Relaxed surfaces of CdHgSe2 (P-4m2)

Miller indices refer to the conventional cell with roughly a = 4.3 Å, c = 6.1 Å. A slab's termination, or an adsorbate's site, needn't be the most stable one. Unless it was free, the lattice is the bulk crystal's, which may come from another functional.

A (112) slab (7 Cd, 7 Hg and 14 Se atoms), relaxed in r2SCAN+rVV10:
28
Lattice="6.126 0 0 0 8.6622 0 0 0 27.3998" pbc="T T F"
Se 1.566 0.02 6.952
Se 1.459 4.392 7.037
Hg 2.688 2.239 7.762
Cd 2.729 6.518 7.79
Hg 0.119 8.641 9.116
Cd 0.074 4.337 9.274
Se 4.698 2.159 9.424
Se 4.687 6.504 9.468
Se 1.535 0.047 11.485
Se 1.603 4.322 11.479
Cd 3.135 2.154 11.57
Hg 3.061 6.561 11.646
Se 4.691 2.163 13.683
Hg 0.142 4.329 13.7
Se 4.691 6.494 13.717
Cd 0.083 8.66 13.7
Hg 3.061 2.096 15.754
Cd 3.135 6.503 15.829
Se 1.603 4.335 15.921
Se 1.535 8.61 15.914
Se 4.687 2.153 17.932
Se 4.698 6.498 17.976
Cd 0.074 4.32 18.126
Hg 0.119 0.016 18.284
Cd 2.729 2.139 19.61
Hg 2.688 6.419 19.638
Se 1.459 4.265 20.362
Se 1.566 8.637 20.448

A (100) slab (4 Cd, 4 Hg and 8 Se atoms), relaxed in r2SCAN+rVV10 with the first 8 atoms held:
16
Lattice="4.3317 0 0 0 6.1242 0 0 0 29.5411" pbc="T T F"
Cd 0 0 11.522
Se 2.166 1.512 11.522
Hg 2.166 3.062 13.688
Se 0 4.612 13.688
Cd 0 0 15.853
Se 2.166 1.512 15.853
Hg 2.166 3.062 18.019
Se 0 4.612 18.019
Se 2.166 1.578 6.972
Cd 0 0.376 7.734
Hg 2.166 2.932 9.219
Se 0 4.529 9.412
Se 2.166 1.439 20.135
Cd 0 6.039 20.281
Hg 2.166 3.466 21.778
Se 0 4.669 22.525

A (210) slab (7 Cd, 7 Hg and 14 Se atoms), relaxed in r2SCAN+rVV10 with the first 12 atoms held:
28
Lattice="6.1242 0 0 0 9.686 0 0 0 28.9091" pbc="T T F"
Se 1.512 0 12.033
Hg 3.062 4.843 12.033
Se 4.612 2.906 13.002
Cd 0 7.749 13.002
Hg 3.062 0.969 13.97
Se 1.512 5.812 13.97
Cd 0 3.874 14.939
Se 4.612 8.717 14.939
Se 1.512 1.937 15.907
Hg 3.062 6.78 15.907
Cd 0 0 16.876
Se 4.612 4.843 16.876
Se 1.839 7.594 8.111
Cd 0.121 9.289 8.574
Se 4.528 1.28 9.096
Cd 0.613 5.922 9.711
Se 1.817 3.703 9.976
Hg 3.196 8.917 10.106
Se 4.659 6.801 11.027
Cd 0.065 2.094 11.066
Hg 3.134 2.707 17.849
Se 1.533 7.731 17.879
Cd 0.098 5.655 18.804
Se 4.895 1.115 18.95
Hg 3.625 8.61 19.181
Se 1.392 3.569 19.804
Hg 3.127 5.182 20.402
Se 4.851 6.88 20.792

A (100) slab (8 Cd, 8 Hg and 16 Se atoms), relaxed in r2SCAN+rVV10:
32
Lattice="4.3317 0 0 0 12.2484 0 0 0 31.7069" pbc="T T F"
Se 0 4.669 7.041
Hg 2.166 3.571 7.799
Se 2.166 7.779 9.021
Cd 0 6.301 9.181
Se 2.166 1.417 9.368
Cd 0 0.184 10.079
Hg 2.166 8.851 11.323
Se 0 4.631 11.365
Hg 2.166 3.116 11.604
Se 0 10.502 11.723
Cd 0 6.039 13.602
Se 2.166 1.452 13.682
Se 2.166 7.554 13.665
Cd 0 12.157 13.788
Se 0 4.525 15.767
Hg 2.166 9.101 15.81
Hg 2.166 2.977 15.897
Se 0 10.649 15.94
Cd 0 6.033 17.919
Se 2.166 1.43 18.042
Se 2.166 7.576 18.025
Cd 0 12.163 18.105
Se 0 4.377 19.984
Hg 2.166 9.24 20.102
Se 0 10.755 20.342
Hg 2.166 2.727 20.384
Cd 0 6.308 21.628
Se 2.166 7.541 22.339
Cd 0 0.176 22.526
Se 2.166 1.655 22.685
Hg 2.166 9.696 23.908
Se 0 10.793 24.666

A (100) slab (6 Cd, 6 Hg and 12 Se atoms), relaxed in r2SCAN+rVV10 with the first 8 atoms held:
24
Lattice="4.3317 0 0 0 6.1242 0 0 0 38.2045" pbc="T T F"
Cd 0 0 15.853
Se 2.166 1.512 15.853
Hg 2.166 3.062 18.019
Se 0 4.612 18.019
Cd 0 0 20.185
Se 2.166 1.512 20.185
Hg 2.166 3.062 22.351
Se 0 4.612 22.351
Se 2.166 1.579 6.952
Cd 0 0.401 7.761
Hg 2.166 3 9.149
Se 0 4.56 9.443
Se 2.166 1.515 11.45
Cd 0 6.118 11.611
Hg 2.166 3.009 13.639
Se 0 4.571 13.723
Se 2.166 1.481 24.488
Cd 0 6.088 24.551
Hg 2.166 3.072 26.592
Se 0 4.616 26.74
Se 2.166 1.468 28.766
Cd 0 6.088 28.997
Hg 2.166 3.481 30.421
Se 0 4.673 31.205

A (112) slab (10 Cd, 10 Hg and 20 Se atoms), relaxed in r2SCAN+rVV10 with the first 8 atoms held:
40
Lattice="6.126 0 0 0 8.6622 0 0 0 33.8964" pbc="T T F"
Hg 3.063 2.162 15.865
Se 1.531 4.341 15.879
Cd 3.063 6.493 15.865
Se 1.531 8.646 15.852
Se 4.594 2.175 18.044
Cd 0 4.327 18.031
Se 4.594 6.48 18.018
Hg 0 8.658 18.031
Se 1.553 0.004 6.95
Se 1.425 4.374 7.043
Hg 2.653 2.225 7.788
Cd 2.69 6.496 7.818
Hg 0.048 8.621 9.066
Cd 0.026 4.327 9.267
Se 4.658 2.145 9.456
Se 4.642 6.491 9.501
Se 1.477 0.049 11.461
Se 1.585 4.34 11.456
Cd 3.079 2.148 11.602
Hg 3.029 6.602 11.71
Hg 0.09 4.289 13.626
Se 4.626 2.15 13.719
Cd 0.031 8.658 13.67
Se 4.656 6.481 13.764
Se 1.593 4.34 20.132
Se 1.563 0.008 20.177
Cd 3.094 2.163 20.226
Hg 3.153 6.532 20.27
Hg 6.092 4.218 22.186
Cd 0.016 0.01 22.295
Se 4.54 2.109 22.436
Se 4.648 6.481 22.44
Se 1.595 0.013 24.441
Se 1.579 4.33 24.396
Cd 3.089 6.494 24.63
Hg 3.111 2.2 24.831
Cd 5.753 4.325 26.079
Hg 5.716 8.596 26.108
Se 4.616 2.155 26.947
Se 4.488 6.447 26.854
